Relaxed structures: P4/mbm Nb3Si2(100) on I41/a BaWO4(112)

5 cells of Nb3Si2(100) on 2 of BaWO4(112), with [01-1] along [11-1]; the film is strained by +2.8% and −2.5% in the plane and +0.1% along its normal. The learned potential PET-MAD placed the film on the substrate, for up to three pairs of terminations. DFT then relaxed up to 6 Å on each side of the interface, with the rest of the substrate held and the rest of the film rigid, and the same atoms of each slab alone.

The strained slab of P4/mbm Nb3Si2(100) alone (60 Nb and 40 Si atoms), relaxed in r2SCAN+rVV10:
100
Lattice="7.4277 0 0 0 15.8648 0 0 0 25.6" pbc="T T F"
Si 0.095 2.716 6.594
Si 1.581 5.889 6.594
Si 3.066 9.062 6.594
Si 4.552 12.235 6.594
Si 6.037 15.408 6.594
Nb 0.948 0.298 7.172
Nb 2.433 3.471 7.172
Nb 3.919 6.644 7.172
Nb 5.404 9.817 7.172
Nb 6.89 12.99 7.172
Si 3.116 1.14 8.144
Nb 5.608 1.789 8.063
Si 4.602 4.312 8.145
Nb 7.093 4.962 8.063
Si 6.087 7.485 8.145
Nb 1.151 8.135 8.063
Si 0.145 10.658 8.145
Nb 2.637 11.308 8.063
Si 1.631 13.831 8.145
Nb 4.122 14.481 8.063
Nb 0.849 2.317 9.165
Nb 2.335 5.49 9.165
Nb 3.821 8.663 9.165
Nb 5.306 11.836 9.165
Nb 6.792 15.009 9.165
Si 4.549 0.343 9.973
Si 6.034 3.516 9.973
Si 0.092 6.689 9.973
Si 1.578 9.862 9.973
Si 3.063 13.034 9.973
Nb 3.557 2.857 10.331
Nb 5.042 6.03 10.331
Nb 6.528 9.203 10.331
Nb 0.585 12.376 10.331
Nb 2.071 15.549 10.331
Nb 6.494 1.276 11.37
Nb 0.552 4.449 11.37
Nb 2.037 7.622 11.37
Nb 3.523 10.795 11.37
Nb 5.008 13.968 11.37
Si 1.596 1.906 11.656
Si 3.082 5.079 11.656
Si 4.567 8.252 11.656
Si 6.053 11.425 11.656
Si 0.11 14.598 11.656
Nb 3.813 0.734 12.513
Nb 5.298 3.907 12.513
Nb 6.784 7.08 12.513
Nb 0.842 10.253 12.513
Nb 2.327 13.426 12.513
Si 0.098 2.722 13.366
Si 1.584 5.895 13.366
Si 3.069 9.068 13.366
Si 4.555 12.241 13.366
Si 6.04 15.414 13.366
Nb 1.127 0.196 13.667
Nb 2.613 3.369 13.667
Nb 4.098 6.542 13.667
Nb 5.584 9.715 13.667
Nb 7.069 12.888 13.667
Nb 5.559 1.79 14.666
Nb 7.044 4.963 14.666
Nb 1.102 8.136 14.666
Nb 2.588 11.309 14.666
Nb 4.073 14.482 14.666
Si 3.056 1.152 15.02
Si 4.542 4.325 15.02
Si 6.027 7.498 15.02
Si 0.085 10.671 15.02
Si 1.571 13.844 15.02
Nb 0.862 2.31 15.886
Nb 2.347 5.483 15.886
Nb 3.833 8.656 15.886
Nb 5.318 11.829 15.886
Nb 6.804 15.002 15.886
Si 4.588 0.304 16.628
Si 6.074 3.477 16.628
Si 0.132 6.65 16.628
Si 1.617 9.822 16.628
Si 3.103 12.995 16.628
Nb 3.561 2.847 17.1
Nb 5.046 6.02 17.1
Nb 6.532 9.193 17.1
Nb 0.589 12.366 17.1
Nb 2.075 15.539 17.1
Nb 6.533 1.26 17.893
Nb 0.591 4.433 17.893
Nb 2.076 7.606 17.893
Nb 3.562 10.779 17.893
Nb 5.047 13.952 17.893
Si 1.552 1.945 18.548
Si 3.038 5.118 18.548
Si 4.524 8.291 18.548
Si 6.009 11.463 18.548
Si 0.067 14.637 18.548
Nb 3.837 0.699 18.98
Nb 5.323 3.872 18.98
Nb 6.808 7.045 18.98
Nb 0.866 10.218 18.98
Nb 2.352 13.391 18.98
